Relaxed structures from a DFT study of an O vacancy holding one H in amorphous In-Ga-Zn oxide (In:Ga:Zn = 5:1:6)

They can include metastable forms and reference structures, such as a clean host or a free molecule. Learned potentials proposed many of the starting structures, and made any amorphous part.

A periodic cell (Ga6HIn30O89Zn36, charge +1), relaxed in HSE06:
162
Lattice="12.7649 0 0 0 12.7649 0 0 0 12.7649" pbc="T T T"
Zn 3.499 10.023 0.046
Ga 5.014 0.057 0.107
O 3.41 0.923 0.202
O 2.9 4.457 0.219
Zn 3.014 6.549 0.206
Zn 7.393 8.372 0.238
Ga 1.852 12.676 0.325
O 7.536 10.357 0.356
O 8.62 6.904 0.48
Zn 10.353 7.802 0.46
O 9.384 12.577 0.546
Zn 5.939 4.883 0.566
O 5.047 6.64 0.627
Zn 3.676 2.809 0.663
O 5.61 2.966 0.69
Zn 9.038 2.437 0.881
O 9.613 4.363 0.996
O 0.008 4.807 0.966
O 11.044 2.073 1.213
Ga 11.327 3.881 1.575
O 10.156 9.514 1.565
O 0.598 9.329 1.82
In 6.035 10.605 1.841
O 2.082 6.599 1.854
In 0.125 7.099 1.905
O 4.068 9.887 1.924
O 5.337 0.077 1.997
Zn 1.842 4.491 1.963
O 6.74 8.562 2.139
O 2.052 12.163 2.092
O 11.759 12.328 2.058
Zn 6.233 1.96 2.202
O 8.094 1.615 2.302
In 8.869 5.823 2.337
O 10.87 6.668 2.284
Ga 5.733 7.055 2.312
O 6.779 5.462 2.371
Zn 8.739 12.545 2.459
O 2.89 2.708 2.61
In 3.427 0.704 2.817
In 11.777 10.449 2.8
Zn 8.637 9.22 2.856
In 2.341 10.19 2.979
In 11.493 1.263 3.223
O 7.699 10.989 3.221
O 11.619 3.433 3.347
Zn 2.812 6.727 3.649
O 4.779 6.844 3.809
O 8.728 7.438 3.841
O 8.855 4.2 3.917
O 6.247 2.699 4.018
O 2.028 4.955 3.973
Zn 6.845 4.56 4.127
O 0.198 7.346 4.094
O 9.638 0.631 4.18
O 0.681 10.573 4.229
Zn 8.318 2.188 4.254
In 10.858 7.453 4.265
O 10.71 9.582 4.332
O 2.743 8.591 4.419
O 0.185 1.081 4.647
Ga 10.505 4.022 4.698
O 3.631 1.097 4.836
In 2.808 3.16 4.784
Zn 0.907 8.801 5.129
Zn 0.565 5.338 5.236
O 11.309 5.567 5.183
Zn 7.367 11.056 5.154
In 4.251 11.477 5.25
In 4.58 8.194 5.395
Zn 0.4 12.093 5.357
In 5.582 1.675 5.755
O 7.053 5.599 5.813
O 6.576 8.911 5.828
O 6.065 12.375 5.79
H 2.507 0.341 5.925
In 8.063 7.442 5.851
O 10.572 2.704 5.951
Zn 9.83 12.758 5.987
O 1.212 3.444 6.069
Zn 12.489 2.171 6.15
O 4.394 3.372 6.262
O 10.082 7.873 6.332
O 7.558 2.405 6.393
In 10.657 9.932 6.432
O 8.81 11.004 6.385
O 11.559 11.869 6.417
Zn 5.232 5.133 6.492
O 3.938 6.544 6.456
O 2.038 12.461 6.511
O 4.232 9.784 6.885
Zn 11.133 6.301 7.05
O 0.579 9.173 6.994
Zn 7.859 4.333 7.213
O 0.349 5.78 7.221
O 9.625 5.208 7.567
O 4.219 0.873 7.77
Zn 10.53 3.39 7.79
In 2.37 9.885 7.794
O 9.526 0.197 8.042
In 6.114 9.292 7.965
In 1.123 3.948 8.133
Zn 0.542 7.477 8.064
O 12.245 2.616 8.166
O 6.084 4.417 8.237
Ga 2.383 0.33 8.278
In 8.091 1.628 8.262
O 8.144 9.051 8.449
Zn 11.498 12.287 8.373
In 3.801 6.595 8.517
In 4.391 2.878 8.551
O 5.745 7.374 8.568
O 10.723 10.412 8.566
O 3.015 4.642 8.675
In 8.629 11.081 8.655
O 2.326 8.018 8.787
Zn 5.466 12.676 8.806
O 2.118 2.006 8.941
O 11.541 7.172 9.036
O 9.082 3.189 9.054
O 6.34 11.065 9.07
O 2.754 11.423 9.082
O 0.407 12.642 9.2
O 6.343 1.622 9.266
Zn 10.041 5.797 9.411
In 6.438 5.703 9.832
In 11.254 9.001 9.944
In 0.271 1.793 10.193
O 8.375 6.356 10.171
Zn 8.209 8.262 10.197
O 0.78 3.864 10.442
Zn 1.21 11.312 10.357
O 4.44 6.083 10.526
O 0.475 9.414 10.464
O 4.412 3.083 10.63
Zn 1.857 8.023 10.68
O 8.486 11.465 10.735
Zn 9.987 2.92 10.758
O 11.124 1.417 10.914
In 2.865 4.482 10.864
O 10.635 4.864 11.067
O 6.559 8.625 11.239
Zn 6.614 10.694 11.223
In 6.348 2.627 11.323
O 1.646 6.24 11.315
O 9.775 8.796 11.354
O 6.93 4.672 11.642
Zn 4.966 7.66 11.558
In 12.58 5.375 11.667
Zn 8.261 0.348 11.762
O 6.319 0.597 11.808
O 8.446 2.286 11.804
Zn 8.812 5.368 11.974
O 3.211 8.351 11.999
O 11.549 11.065 12.053
O 0.654 0.886 12.202
O 1.85 11.021 12.229
O 5.048 11.064 12.403
In 9.533 10.614 12.518
O 12.222 7.578 12.646
In 0.174 9.657 12.588
In 11.437 0.367 12.751
